Relaxed crystal structures

SrPt3Al2 (P6/mmm), relaxed in PBEsol:
{"group": "P6/mmm", "cell": {"a": 5.64, "c": 3.913}, "sites": [["Sr", "1a", 0, 0, 0], ["Pt", "3g", 0.5, 0, 0.5], ["Al", "2c", "1/3", "2/3", 0]]}

Li2CaPt3 (P6/mmm), relaxed in r2SCAN:
{"group": "P6/mmm", "cell": {"a": 5.374, "c": 3.981}, "sites": [["Li", "2c", "1/3", "2/3", 0], ["Ca", "1a", 0, 0, 0], ["Pt", "3g", 0.5, 0, 0.5]]}

NdPd2Pt3 (P6/mmm), relaxed in r2SCAN:
{"group": "P6/mmm", "cell": {"a": 5.335, "c": 4.439}, "sites": [["Nd", "1a", 0, 0, 0], ["Pd", "2c", "1/3", "2/3", 0], ["Pt", "3g", 0.5, 0, 0.5]]}

PrNi2Pt3 (P6/mmm), relaxed in r2SCAN:
{"group": "P6/mmm", "cell": {"a": 5.345, "c": 4.045}, "sites": [["Pr", "1a", 0, 0, 0], ["Ni", "2c", "1/3", "2/3", 0], ["Pt", "3g", 0.5, 0, 0.5]]}

SrPd2Pt3 (P6/mmm), relaxed in r2SCAN:
{"group": "P6/mmm", "cell": {"a": 5.405, "c": 4.391}, "sites": [["Sr", "1a", 0, 0, 0], ["Pd", "2c", "1/3", "2/3", 0], ["Pt", "3g", 0.5, 0, 0.5]]}
